Relaxed structures from a DFT study of these cases:
- H2 adsorbed on a full inhibitor layer of 3-hexyne (bound by hexyne + H* → C6H11*; 3.0 per nm²) on hydroxylated monoclinic ZrO2(-111), with 4.5 bridging OH per nm²
- the reaction C6H11O* + H2 → C6H12O + H* at a full inhibitor layer of 3-hexyne (bound by hexyne + H* → C6H11*; 3.0 per nm²) on hydroxylated monoclinic ZrO2(-111), with 4.5 bridging OH per nm²
- the reaction C6H11* + H2 → C6H12 + H* at a full inhibitor layer of 3-hexyne (bound by hexyne + H* → C6H11*; 3.0 per nm²) on hydroxylated monoclinic ZrO2(-111), with 4.5 bridging OH per nm²

They can include metastable forms and reference structures, such as a clean host or a free molecule. Learned potentials proposed many of the starting structures, and made any amorphous part.

A slab (C24H54O78Zr36), relaxed in r2SCAN+rVV10 with the first 45 atoms held:
192
Lattice="11.9703 0 0 -4.9808 11.1149 0 0 0 30" pbc="T T F"
H 0.136 2.003 6.001
H 6.455 5.707 6.001
H 0.808 9.414 6
H 7.439 2.711 6.131
H 1.79 6.416 6.131
H -3.862 10.115 6.135
O -0.314 2.757 6.399
O 6.005 6.461 6.4
O 0.357 10.167 6.4
O 7.946 3.331 6.665
O 2.297 7.037 6.664
O -3.355 10.739 6.665
O 10.665 0.424 7.316
O 5.014 4.129 7.315
O -0.636 7.834 7.316
O 4.149 0.677 7.63
O 8.146 0.699 7.563
Zr 9.684 2.355 7.648
O -1.501 4.382 7.631
O 2.496 4.404 7.561
Zr 4.033 6.059 7.648
O -3.155 8.109 7.562
O 4.819 8.087 7.63
Zr -1.617 9.764 7.648
Zr 3.741 2.632 8.046
Zr -1.91 6.337 8.046
Zr 4.411 10.042 8.046
Zr 6.226 0.108 8.101
Zr 0.575 3.813 8.1
Zr 6.894 7.518 8.101
O 1.751 2.014 8.175
O 8.07 5.719 8.178
O 2.42 9.424 8.178
Zr 0.501 0.4 8.405
Zr 6.821 4.106 8.405
Zr 1.17 7.811 8.405
O 5.89 2.14 8.743
O 0.24 5.845 8.743
O 6.559 9.55 8.743
O -0.659 2.231 9.026
O 5.661 5.936 9.027
O 0.01 9.641 9.027
O 8.57 3.07 9.241
O 2.919 6.775 9.241
O -2.731 10.48 9.241
O 3.793 3.015 9.987
O -1.855 6.707 9.984
O 4.465 10.423 9.983
O 6.677 0.18 10.313
O 1.028 3.891 10.31
O 7.347 7.593 10.31
O 0.244 0.319 10.544
O 6.568 4.021 10.539
O 0.913 7.725 10.539
Zr 5.556 2.034 10.847
Zr -0.089 5.734 10.85
Zr 6.22 9.441 10.848
O 4.255 0.471 11.057
O -1.401 4.168 11.063
Zr 6.052 6.033 11.148
O 4.918 7.868 11.052
Zr -0.266 2.329 11.17
Zr 0.392 9.737 11.169
Zr 8.625 3.535 11.265
Zr 2.964 7.248 11.274
Zr -2.68 10.976 11.265
O 9.747 1.721 11.431
O 4.1 5.445 11.427
O -1.568 9.15 11.402
Zr 8.42 0.148 11.574
Zr 2.77 3.875 11.584
Zr -2.869 7.573 11.566
O 1.799 1.88 11.894
O 8.134 5.551 11.88
O 2.452 9.263 11.896
O 7.298 1.987 12.084
O 1.648 5.699 12.086
O -3.997 9.405 12.072
O 4.567 2.967 12.428
O -1.078 6.676 12.425
O 5.174 10.285 12.431
O -0.205 2.814 13.182
O 6.17 6.514 13.17
O 0.422 10.135 13.207
O -2.315 11.063 13.437
O 8.937 3.637 13.492
O 3.291 7.342 13.49
O 8.083 0.031 13.679
O 2.466 3.769 13.691
O -3.196 7.471 13.661
Zr 7.867 5.463 14.022
O 0.204 0.191 14.089
Zr 1.512 1.759 14.063
Zr 2.185 9.17 14.054
Zr 7.71 2.016 14.344
Zr -3.571 9.494 14.267
Zr 4.574 3.306 14.372
O 6.602 3.87 14.407
Zr 2.068 5.733 14.403
Zr -1.074 7.009 14.378
Zr 5.232 10.718 14.376
O 0.945 7.58 14.457
O 5.719 1.462 14.594
O 0.077 5.169 14.59
Zr -1.268 3.584 14.737
Zr 5.064 7.307 14.69
O 6.471 8.912 14.689
O 9.778 1.583 14.813
O 4.207 5.345 14.844
Zr -0.628 10.984 14.778
O -1.542 8.982 14.901
O 3.309 1.801 15.109
O -2.33 5.501 15.096
O 3.982 9.151 15.141
O 0.383 2.588 15.73
O 1.157 10.096 15.737
O 6.84 6.297 15.778
O -3.262 10.598 16.098
H 1.67 10.756 16.223
O 2.086 5.592 16.423
O 7.677 1.861 16.469
H 0.849 3.007 16.476
H 8.632 4.198 16.523
H 6.527 10.988 16.557
H 6.414 4.099 16.849
C 6.038 6.175 16.842
H 5.821 10.926 16.815
H 3.603 0.932 17.01
H 5.856 8.261 16.956
C 9.204 3.501 17.127
H 4.729 4.544 17.134
H 0.958 7.781 17.119
H -3.229 8.278 17.071
C -2.432 10.251 17.073
C 8.635 2.265 17.271
H 2.655 3.25 17.315
H -0.502 6.787 17.261
C 5.427 7.315 17.288
H 3.775 10.524 17.304
C 5.768 4.795 17.384
C -1.372 11.037 17.417
H -0.966 4.626 17.464
C 1.787 5.133 17.626
C 0.342 7.216 17.818
C -2.79 8.981 17.79
H 3.556 8.038 17.946
C 2.101 3.874 18.019
C -1.766 4.144 18.046
H 5.686 1.493 18.244
H -1.903 8.507 18.203
C 3.493 11.019 18.237
H 9.012 5.929 18.342
C 4.346 7.373 18.318
H 0.382 10.122 18.258
H 2.405 11.043 18.273
C 9.056 1.303 18.358
H 10.149 1.264 18.383
H 3.889 6.388 18.416
C 1.12 6.133 18.541
H -0.071 7.914 18.545
H 7.294 9.777 18.521
C -0.429 10.793 18.563
H -1.259 3.392 18.655
H 1.935 1.195 18.779
H 0.314 1.863 18.751
C 5.966 4.64 18.895
C 9.57 5.207 18.945
C -3.797 9.26 18.909
C 5.143 0.996 19.054
H 6.155 3.594 19.137
H 3.836 10.395 19.062
H 6.817 5.223 19.243
H 0.468 5.605 19.238
H 1.889 6.607 19.162
H 8.763 1.742 19.32
C 1.257 1.871 19.303
H 4.355 1.675 19.389
C 1.838 3.282 19.372
H 7.843 8.326 19.367
H -0.943 10.29 19.39
H 5.087 4.956 19.456
H -1.653 5.757 19.522
H 8.874 4.745 19.646
H 5.295 8.85 19.604
C 4.816 7.874 19.685
H -3.356 9.889 19.684
H 5.838 0.848 19.884
H 1.167 3.925 19.947
H 2.77 3.245 19.954
H 5.543 7.19 20.125
H 1.075 1.465 20.301
H 3.974 7.967 20.375

A slab (C24H54O78Zr36), relaxed in r2SCAN+rVV10 with the first 45 atoms held:
192
Lattice="11.9703 0 0 -4.9808 11.1149 0 0 0 30" pbc="T T F"
H 0.136 2.003 6.001
H 6.455 5.707 6.001
H 0.808 9.414 6
H 7.439 2.711 6.131
H 1.79 6.416 6.131
H -3.862 10.115 6.135
O -0.314 2.757 6.399
O 6.005 6.461 6.4
O 0.357 10.167 6.4
O 7.946 3.331 6.665
O 2.297 7.037 6.664
O -3.355 10.739 6.665
O 10.665 0.424 7.316
O 5.014 4.129 7.315
O -0.636 7.834 7.316
O 4.149 0.677 7.63
O 8.146 0.699 7.563
Zr 9.684 2.355 7.648
O -1.501 4.382 7.631
O 2.496 4.404 7.561
Zr 4.033 6.059 7.648
O -3.155 8.109 7.562
O 4.819 8.087 7.63
Zr -1.617 9.764 7.648
Zr 3.741 2.632 8.046
Zr -1.91 6.337 8.046
Zr 4.411 10.042 8.046
Zr 6.226 0.108 8.101
Zr 0.575 3.813 8.1
Zr 6.894 7.518 8.101
O 1.751 2.014 8.175
O 8.07 5.719 8.178
O 2.42 9.424 8.178
Zr 0.501 0.4 8.405
Zr 6.821 4.106 8.405
Zr 1.17 7.811 8.405
O 5.89 2.14 8.743
O 0.24 5.845 8.743
O 6.559 9.55 8.743
O -0.659 2.231 9.026
O 5.661 5.936 9.027
O 0.01 9.641 9.027
O 8.57 3.07 9.241
O 2.919 6.775 9.241
O -2.731 10.48 9.241
O 3.792 3.014 9.987
O -1.854 6.706 9.985
O 4.465 10.424 9.982
O 6.676 0.18 10.312
O 1.028 3.891 10.31
O 7.347 7.591 10.311
O 0.244 0.319 10.543
O 6.568 4.021 10.538
O 0.913 7.725 10.539
Zr 5.556 2.034 10.848
Zr 6.219 9.441 10.849
Zr -0.09 5.734 10.85
O 4.254 0.471 11.057
O -1.402 4.167 11.062
Zr 6.053 6.03 11.148
O 4.918 7.868 11.053
Zr -0.266 2.328 11.168
Zr 0.391 9.737 11.169
Zr 8.624 3.534 11.267
Zr 2.963 7.248 11.272
Zr -2.68 10.976 11.265
O 9.747 1.722 11.432
O 4.099 5.445 11.425
O -1.567 9.149 11.403
Zr 8.418 0.151 11.574
Zr 2.77 3.874 11.585
Zr -2.869 7.57 11.569
O 1.797 1.879 11.896
O 8.136 5.548 11.884
O 2.451 9.266 11.894
O 7.296 1.988 12.083
O 1.649 5.699 12.087
O -3.995 9.405 12.071
O 4.565 2.966 12.429
O -1.078 6.672 12.428
O 5.172 10.29 12.427
O -0.206 2.82 13.18
O 6.176 6.506 13.167
O 0.42 10.137 13.208
O -2.315 11.065 13.437
O 8.932 3.634 13.494
O 3.289 7.346 13.485
O 8.085 0.037 13.678
O 2.463 3.765 13.692
O -3.195 7.467 13.665
Zr 7.864 5.459 14.03
O 0.202 0.193 14.088
Zr 1.512 1.759 14.067
Zr 2.183 9.175 14.053
Zr -3.57 9.494 14.262
Zr 7.706 2.017 14.357
Zr 4.57 3.306 14.374
O 6.598 3.869 14.415
Zr 2.07 5.734 14.397
Zr -1.075 7.006 14.383
Zr 5.227 10.721 14.374
O 0.944 7.582 14.453
O 5.714 1.46 14.587
O 0.08 5.169 14.597
Zr -1.268 3.583 14.731
Zr 5.062 7.312 14.672
O 6.47 8.908 14.659
O 9.78 1.585 14.824
O 4.208 5.346 14.827
Zr -0.63 10.982 14.78
O -1.542 8.979 14.898
O 3.306 1.8 15.118
O -2.331 5.492 15.102
O 3.981 9.158 15.135
O 0.373 2.584 15.734
O 1.164 10.104 15.739
O 6.832 6.293 15.794
O -3.261 10.603 16.092
H 1.671 10.778 16.214
O 2.104 5.593 16.418
O 7.658 1.849 16.475
H 0.843 3.017 16.471
H 6.495 10.876 16.517
H 8.522 4.229 16.61
C 5.996 6.211 16.837
H 5.796 10.746 16.767
H 6.253 4.109 16.861
H 5.861 8.299 16.889
H 3.64 0.889 17.016
H 0.874 7.757 17.036
H -3.31 8.291 17.062
C -2.445 10.237 17.072
C 8.65 2.255 17.249
C 9.137 3.527 17.164
H 4.608 4.664 17.208
H -0.559 6.728 17.226
C 5.395 7.375 17.233
H 2.631 3.256 17.332
H -1.004 4.631 17.416
C 5.669 4.854 17.405
C -1.364 10.992 17.418
C 1.77 5.145 17.616
H 3.441 8.037 17.679
C 0.279 7.198 17.757
C -2.843 8.974 17.784
H 8.819 0.25 17.9
C 2.065 3.885 18.022
C -1.781 4.155 18.033
H 10.277 1.211 18.145
C 9.188 1.232 18.214
C 4.256 7.509 18.191
H -1.972 8.463 18.186
H 0.423 10.108 18.227
H 5.66 1.45 18.418
H 9.035 5.954 18.382
H 3.866 6.521 18.436
C 1.097 6.161 18.506
H -0.143 7.909 18.464
H 7.276 9.829 18.539
H -1.251 3.395 18.613
C -0.429 10.713 18.561
H 0.302 1.838 18.696
H 1.933 1.206 18.784
C 5.93 4.722 18.905
C -3.831 9.276 18.912
C 9.613 5.227 18.96
H 6.955 4.99 19.149
H 1.868 6.68 19.087
C 5.076 0.898 19.162
H 5.767 3.689 19.218
H 0.478 5.646 19.24
H 4.975 9.279 19.226
C 1.223 1.869 19.282
H -0.933 10.128 19.338
C 1.769 3.293 19.368
H 7.778 8.35 19.362
H 4.253 1.54 19.487
H 5.265 5.355 19.492
H -1.579 5.769 19.499
C 4.607 8.278 19.464
C 8.781 1.506 19.664
H 8.945 4.776 19.696
H -3.362 9.88 19.692
H 7.703 1.632 19.75
H 1.062 3.921 19.916
H 5.717 0.708 20.025
H 9.253 2.415 20.039
H 2.681 3.279 19.982
H 5.386 7.769 20.035
H 3.729 8.39 20.105
H 9.082 0.679 20.31
H 1.014 1.46 20.273

A slab (C24H52O78Zr36), relaxed in r2SCAN+rVV10 with the first 45 atoms held:
190
Lattice="11.9703 0 0 -4.9808 11.1149 0 0 0 30" pbc="T T F"
H 0.136 2.003 6.001
H 6.455 5.707 6.001
H 0.808 9.414 6
H 7.439 2.711 6.131
H 1.79 6.416 6.131
H -3.862 10.115 6.135
O -0.314 2.757 6.399
O 6.005 6.461 6.4
O 0.357 10.167 6.4
O 7.946 3.331 6.665
O 2.297 7.037 6.664
O -3.355 10.739 6.665
O 10.665 0.424 7.316
O 5.014 4.129 7.315
O -0.636 7.834 7.316
O 4.149 0.677 7.63
O 8.146 0.699 7.563
Zr 9.684 2.355 7.648
O -1.501 4.382 7.631
O 2.496 4.404 7.561
Zr 4.033 6.059 7.648
O -3.155 8.109 7.562
O 4.819 8.087 7.63
Zr -1.617 9.764 7.648
Zr 3.741 2.632 8.046
Zr -1.91 6.337 8.046
Zr 4.411 10.042 8.046
Zr 6.226 0.108 8.101
Zr 0.575 3.813 8.1
Zr 6.894 7.518 8.101
O 1.751 2.014 8.175
O 8.07 5.719 8.178
O 2.42 9.424 8.178
Zr 0.501 0.4 8.405
Zr 6.821 4.106 8.405
Zr 1.17 7.811 8.405
O 5.89 2.14 8.743
O 0.24 5.845 8.743
O 6.559 9.55 8.743
O -0.659 2.231 9.026
O 5.661 5.936 9.027
O 0.01 9.641 9.027
O 8.57 3.07 9.241
O 2.919 6.775 9.241
O -2.731 10.48 9.241
O 3.799 2.994 9.993
O -1.864 6.712 9.982
O 4.456 10.403 9.998
O 6.684 0.179 10.325
O 1.027 3.881 10.3
O 7.333 7.597 10.311
O 0.246 0.31 10.538
O 6.569 4.012 10.543
O 0.916 7.729 10.537
Zr 5.564 2.025 10.861
Zr -0.097 5.738 10.851
Zr 6.207 9.446 10.871
O 4.258 0.47 11.092
Zr -0.259 2.311 11.113
O -1.404 4.18 11.078
O 4.923 7.868 11.112
Zr 6.054 6.03 11.157
Zr 0.404 9.736 11.167
Zr 8.615 3.538 11.262
Zr 2.962 7.239 11.276
Zr -2.678 10.948 11.267
O 9.74 1.733 11.393
O 4.095 5.434 11.399
O -1.569 9.154 11.39
Zr 8.442 0.146 11.613
Zr 2.781 3.868 11.577
Zr -2.882 7.578 11.572
O 1.83 1.847 11.882
O 8.116 5.573 11.877
O 2.462 9.248 11.921
O 7.302 1.97 12.12
O 1.655 5.694 12.056
O -4.008 9.398 12.082
O -1.088 6.73 12.408
O 4.601 2.993 12.452
O 5.218 10.362 12.474
O -0.16 2.762 13.09
O 6.105 6.397 13.208
O 0.426 10.125 13.193
O 8.873 3.673 13.441
O 3.259 7.285 13.505
O -2.39 11.034 13.502
O 8.09 0.003 13.722
O 2.476 3.754 13.673
O -3.219 7.428 13.687
Zr 1.507 1.748 14.034
Zr 7.846 5.444 14.047
Zr 2.157 9.137 14.079
O 0.041 5.169 14.29
Zr -3.614 9.443 14.345
O 0.214 0.196 14.388
Zr 7.716 1.993 14.38
Zr 4.562 3.289 14.41
Zr 2.042 5.705 14.391
Zr -1.098 6.992 14.37
Zr -1.245 3.605 14.539
Zr 5.195 10.699 14.48
O 5.703 1.456 14.59
O 6.619 3.834 14.586
O 0.927 7.554 14.559
O 6.376 8.881 14.589
O 9.805 1.699 14.659
Zr 5.031 7.265 14.734
O -1.513 8.984 14.822
Zr -0.624 10.97 14.761
O 4.14 5.319 14.984
O 3.286 1.777 15.113
O -2.319 5.419 15.148
O 3.936 9.091 15.158
O 0.381 2.748 15.682
O 1.115 10.113 15.737
O 6.871 6.388 15.75
H 0.907 3.442 16.12
H 1.654 10.856 16.07
O 1.715 5.248 16.339
O 7.859 1.25 16.387
O -3.5 9.698 16.386
H 10.575 1.268 16.554
H 5.957 4.136 16.842
C 6.218 6.237 16.911
H 2.731 0.716 17.021
H 5.772 8.282 16.972
C 10.044 0.534 17.144
C 8.678 0.555 17.19
H 8.416 4.683 17.162
H -2.282 7.647 17.182
C -2.443 9.761 17.17
H 5.575 1.399 17.394
C 5.516 7.304 17.383
C -1.762 10.927 17.376
H 3.15 3.546 17.518
H 6.635 10.256 17.543
C 6.284 4.892 17.559
H -0.811 5.524 17.618
C 1.923 5.2 17.661
H 1.089 7.141 17.872
C -2.113 8.482 17.873
C 7.717 4.564 17.993
H 1.928 10.785 17.983
C 5.946 10.898 18.102
C 2.7 4.253 18.213
H -1.066 8.47 18.18
C 4.976 1.34 18.307
H 0.407 1.378 18.272
H 4.245 2.145 18.277
H 7.778 3.533 18.345
H 3.371 9.855 18.281
C 2.975 10.871 18.253
H 5.607 4.857 18.412
C 1.098 6.195 18.426
H 0.014 10.296 18.413
C -0.714 11.113 18.442
H 3.836 8.011 18.462
C -0.33 5.663 18.591
H 4.103 6.301 18.614
C 4.621 7.26 18.585
H 8.045 5.229 18.795
H 7.89 8.336 18.754
H 5.369 10.241 18.754
C -0.188 0.742 18.931
H -0.318 4.695 19.096
C -3.04 8.321 19.081
H 5.641 1.528 19.15
H -0.947 6.346 19.174
H 1.534 6.392 19.407
H -1.179 11.064 19.437
H 11.161 1.395 19.549
H 0.502 0.2 19.584
C 8.072 0.397 19.639
H 7.793 1.451 19.605
H -2.863 7.375 19.595
C 2.984 4.069 19.671
H 2.46 1.96 19.759
H 4.062 3.918 19.813
H -2.893 9.131 19.799
C 5.344 7.491 19.915
H 5.845 8.46 19.942
H 9.09 0.341 20.024
H 6.105 6.724 20.078
H 2.737 4.978 20.226
C 2.247 2.883 20.3
H 1.168 3.035 20.264
H 2.43 11.011 20.35
H 4.639 7.451 20.748
H 2.542 2.743 21.343

A slab (C18H42O77Zr36), relaxed in r2SCAN+rVV10 with the first 45 atoms held:
173
Lattice="11.9703 0 0 -4.9808 11.1149 0 0 0 30" pbc="T T F"
H 0.136 2.003 6.001
H 6.455 5.707 6.001
H 0.808 9.414 6
H 7.439 2.711 6.131
H 1.79 6.416 6.131
H -3.862 10.115 6.135
O -0.314 2.757 6.399
O 6.005 6.461 6.4
O 0.357 10.167 6.4
O 7.946 3.331 6.665
O 2.297 7.037 6.664
O -3.355 10.739 6.665
O 10.665 0.424 7.316
O 5.014 4.129 7.315
O -0.636 7.834 7.316
O 4.149 0.677 7.63
O 8.146 0.699 7.563
Zr 9.684 2.355 7.648
O -1.501 4.382 7.631
O 2.496 4.404 7.561
Zr 4.033 6.059 7.648
O -3.155 8.109 7.562
O 4.819 8.087 7.63
Zr -1.617 9.764 7.648
Zr 3.741 2.632 8.046
Zr -1.91 6.337 8.046
Zr 4.411 10.042 8.046
Zr 6.226 0.108 8.101
Zr 0.575 3.813 8.1
Zr 6.894 7.518 8.101
O 1.751 2.014 8.175
O 8.07 5.719 8.178
O 2.42 9.424 8.178
Zr 0.501 0.4 8.405
Zr 6.821 4.106 8.405
Zr 1.17 7.811 8.405
O 5.89 2.14 8.743
O 0.24 5.845 8.743
O 6.559 9.55 8.743
O -0.659 2.231 9.026
O 5.661 5.936 9.027
O 0.01 9.641 9.027
O 8.57 3.07 9.241
O 2.919 6.775 9.241
O -2.731 10.48 9.241
O 3.8 3.027 9.985
O -1.854 6.732 9.98
O 4.466 10.417 9.986
O 6.678 0.187 10.317
O 1.034 3.887 10.307
O 7.346 7.599 10.308
O 0.245 0.316 10.544
O 6.564 4.024 10.542
O 0.914 7.732 10.54
Zr 5.551 2.035 10.848
Zr -0.089 5.739 10.844
Zr 6.224 9.438 10.849
O 4.244 0.466 11.023
O -1.397 4.173 11.016
O 4.915 7.867 11.049
Zr -0.274 2.329 11.155
Zr 8.624 3.563 11.248
Zr 6.058 6.035 11.167
Zr 0.391 9.746 11.166
Zr 2.967 7.245 11.273
Zr -2.682 10.969 11.274
O 9.741 1.726 11.416
O -1.555 9.154 11.435
O 4.11 5.432 11.457
Zr 8.425 0.156 11.575
Zr 2.769 3.867 11.583
Zr -2.879 7.574 11.577
O 1.786 1.877 11.899
O 8.134 5.579 11.875
O 2.454 9.264 11.895
O 7.304 1.996 12.086
O 1.652 5.699 12.071
O -4 9.402 12.086
O 4.517 2.876 12.441
O -1.101 6.653 12.416
O 5.193 10.303 12.438
O -0.235 2.798 13.172
O 6.19 6.571 13.176
O 0.476 10.271 13.2
O 9.01 3.666 13.385
O 3.31 7.342 13.492
O -2.333 11.064 13.46
O 8.111 0.06 13.68
O 2.463 3.782 13.698
O -3.182 7.472 13.694
Zr 2.209 9.185 14.043
Zr 1.511 1.773 14.053
O 6.537 3.923 14.068
Zr 7.893 5.447 14.051
O 0.217 0.2 14.185
Zr 7.739 2.111 14.278
O 0.934 7.596 14.345
Zr -3.562 9.501 14.318
Zr 4.577 3.337 14.373
Zr 2.055 5.752 14.389
Zr -1.071 7.006 14.361
Zr 5.231 10.718 14.382
O 0.072 5.167 14.551
Zr -1.304 3.578 14.71
Zr 5.074 7.304 14.692
O 6.458 8.931 14.723
O -1.488 9.018 14.849
Zr -0.595 11.001 14.783
O 5.843 1.575 14.884
O 9.759 1.567 14.919
O 4.197 5.331 14.888
O 3.332 1.774 15.073
O -2.302 5.487 15.138
O 3.975 9.161 15.147
O 0.379 2.63 15.714
O 1.138 10.02 15.723
H 8.325 3.329 15.751
O 6.855 6.31 15.753
O -3.248 10.386 16.24
H 0.869 3.103 16.411
O 1.991 5.773 16.411
H 1.623 10.496 16.401
H 6.147 4.058 16.647
C 6.093 6.165 16.844
H 5.784 8.229 16.922
H -2.681 8.028 17.01
H 3.46 0.957 17.105
H 2.796 3.437 17.097
C -2.274 10.119 17.092
C 5.42 7.266 17.288
C 6.035 4.798 17.445
H -0.962 5.718 17.379
C -1.319 11.048 17.411
H 6.11 1.176 17.545
C 1.741 5.181 17.57
C -2.313 8.762 17.736
C 2.187 3.932 17.855
H 5.077 4.637 17.944
H 8.152 4.812 17.914
H 3.509 7.836 17.988
H -1.309 8.458 18.04
H 1.316 1.3 18.173
H 1.014 7.047 18.236
H 0.34 9.954 18.235
C 7.204 4.621 18.422
C -0.594 5.609 18.403
C 4.394 7.316 18.375
C -0.245 10.856 18.449
C 5.664 0.952 18.52
C 0.883 5.996 18.508
H 4.058 6.309 18.63
H 7.716 9.101 18.636
H -0.02 2.328 18.671
H -0.742 4.567 18.697
H 5.106 1.846 18.814
H 7.227 3.599 18.805
C -3.256 8.783 18.942
C 0.977 1.983 18.954
H -1.218 6.232 19.048
C 1.942 3.165 19.12
H 6.467 0.805 19.243
H 7.112 5.308 19.265
H -3.34 7.788 19.383
H 5.198 9.065 19.385
H -0.687 10.695 19.441
H 2.897 2.775 19.495
H 1.22 5.88 19.541
C 4.891 8.044 19.624
H -2.901 9.472 19.71
H 0.89 1.417 19.885
H 1.562 3.831 19.9
H 5.753 7.534 20.059
H 4.107 8.099 20.383

A slab (C24H54O78Zr36), relaxed in r2SCAN+rVV10 with the first 45 atoms held:
192
Lattice="11.9703 0 0 -4.9808 11.1149 0 0 0 30" pbc="T T F"
H 0.136 2.003 6.001
H 6.455 5.707 6.001
H 0.808 9.414 6
H 7.439 2.711 6.131
H 1.79 6.416 6.131
H -3.862 10.115 6.135
O -0.314 2.757 6.399
O 6.005 6.461 6.4
O 0.357 10.167 6.4
O 7.946 3.331 6.665
O 2.297 7.037 6.664
O -3.355 10.739 6.665
O 10.665 0.424 7.316
O 5.014 4.129 7.315
O -0.636 7.834 7.316
O 4.149 0.677 7.63
O 8.146 0.699 7.563
Zr 9.684 2.355 7.648
O -1.501 4.382 7.631
O 2.496 4.404 7.561
Zr 4.033 6.059 7.648
O -3.155 8.109 7.562
O 4.819 8.087 7.63
Zr -1.617 9.764 7.648
Zr 3.741 2.632 8.046
Zr -1.91 6.337 8.046
Zr 4.411 10.042 8.046
Zr 6.226 0.108 8.101
Zr 0.575 3.813 8.1
Zr 6.894 7.518 8.101
O 1.751 2.014 8.175
O 8.07 5.719 8.178
O 2.42 9.424 8.178
Zr 0.501 0.4 8.405
Zr 6.821 4.106 8.405
Zr 1.17 7.811 8.405
O 5.89 2.14 8.743
O 0.24 5.845 8.743
O 6.559 9.55 8.743
O -0.659 2.231 9.026
O 5.661 5.936 9.027
O 0.01 9.641 9.027
O 8.57 3.07 9.241
O 2.919 6.775 9.241
O -2.731 10.48 9.241
O 3.794 3.012 9.988
O -1.857 6.709 9.984
O 4.465 10.421 9.984
O 6.677 0.18 10.315
O 1.028 3.889 10.308
O 7.346 7.595 10.309
O 0.244 0.317 10.544
O 6.568 4.021 10.539
O 0.912 7.724 10.539
Zr 5.555 2.033 10.848
Zr -0.09 5.734 10.849
Zr 6.221 9.439 10.848
O 4.255 0.471 11.061
O -1.403 4.169 11.06
Zr 6.052 6.033 11.148
O 4.917 7.868 11.055
Zr -0.266 2.327 11.164
Zr 0.392 9.737 11.17
Zr 8.625 3.537 11.264
Zr 2.963 7.244 11.275
Zr -2.681 10.973 11.268
O 9.746 1.722 11.427
O 4.1 5.441 11.424
O -1.569 9.151 11.4
Zr 8.42 0.147 11.575
Zr 2.77 3.873 11.586
Zr -2.872 7.576 11.57
O 1.803 1.875 11.893
O 8.13 5.555 11.881
O 2.454 9.26 11.894
O 7.299 1.986 12.085
O 1.646 5.695 12.084
O -4.001 9.406 12.078
O 4.573 2.968 12.433
O -1.08 6.681 12.423
O 5.18 10.29 12.433
O -0.194 2.819 13.168
O 6.167 6.513 13.172
O 0.421 10.131 13.206
O -2.323 11.061 13.447
O 8.931 3.647 13.483
O 3.281 7.324 13.485
O 8.082 0.026 13.678
O 2.471 3.767 13.692
O -3.201 7.473 13.668
Zr 7.865 5.465 14.026
O 0.204 0.191 14.121
Zr 1.513 1.758 14.06
Zr 2.177 9.16 14.051
Zr 7.718 2.013 14.335
Zr -3.575 9.497 14.288
Zr 4.577 3.304 14.379
O 6.607 3.866 14.426
Zr 2.065 5.725 14.408
Zr -1.077 7.008 14.375
Zr 5.228 10.713 14.374
O 0.943 7.574 14.484
O 5.724 1.464 14.607
O 0.072 5.169 14.563
Zr -1.265 3.585 14.717
Zr 5.057 7.3 14.69
O 6.461 8.92 14.71
O 9.8 1.595 14.751
Zr -0.623 10.984 14.786
O 4.205 5.342 14.858
O -1.534 8.982 14.892
O 3.308 1.796 15.108
O -2.332 5.499 15.1
O 3.971 9.13 15.12
O 0.377 2.594 15.724
O 1.175 10.102 15.736
O 6.839 6.301 15.78
O -3.261 10.553 16.141
H 1.689 10.778 16.201
O 2.062 5.53 16.425
O 7.768 1.761 16.452
H 0.849 2.998 16.475
H 8.559 4.142 16.546
H 11.004 0.544 16.924
H 6.41 4.111 16.856
C 6.042 6.188 16.85
H 5.866 8.274 16.949
H 4.563 10.579 16.858
H 3.59 0.931 17.043
H -3.092 8.201 17.035
C 9.207 3.477 17.11
C -2.379 10.207 17.063
C 8.754 2.193 17.216
H 2.701 3.162 17.222
H 4.732 4.56 17.161
H -0.991 4.681 17.315
H -0.327 6.816 17.319
C 5.436 7.332 17.291
H 1.164 7.754 17.326
C 5.773 4.81 17.399
C -1.329 11.018 17.395
C 10.176 0.101 17.489
C 1.842 5.033 17.629
C -2.643 8.899 17.751
H 5.916 1.331 18.033
C 2.191 3.768 17.972
C -1.739 4.183 17.952
C 0.498 7.161 17.953
H 3.572 8.062 17.973
H -1.711 8.458 18.096
C 9.325 1.179 18.166
H 8.98 5.923 18.242
H 0.403 10.001 18.15
H 5.629 10.556 18.24
C 4.366 7.395 18.332
H 3.909 6.41 18.431
C -0.33 10.743 18.486
H 1.784 1.097 18.646
H -1.165 3.473 18.552
C 1.201 5.99 18.611
H 7.448 9.564 18.598
H 8.476 0.699 18.665
H 0.075 7.812 18.718
C 9.596 5.249 18.844
C 5.378 0.907 18.886
H 9.914 1.677 18.937
H 0.259 1.938 18.868
C 5.988 4.653 18.907
C -3.597 9.095 18.931
H 6.183 3.606 19.143
H 4.667 1.659 19.238
H 6.841 5.237 19.25
H 0.499 5.44 19.24
C 1.262 1.813 19.282
C 2.006 3.149 19.325
H 1.968 6.371 19.296
H -1.627 5.851 19.364
H 8.123 8.136 19.388
H -0.822 10.312 19.367
H 5.113 4.965 19.478
H 8.952 4.781 19.591
H 5.223 8.913 19.64
H 6.1 0.728 19.686
C 4.849 7.889 19.698
H -3.152 9.737 19.695
H 2.987 2.982 19.792
H 1.485 3.838 19.993
H 5.658 7.264 20.077
H 1.588 9.224 20.109
H 1.168 1.377 20.28
H 4.034 7.873 20.424
H 1.909 9.288 20.776
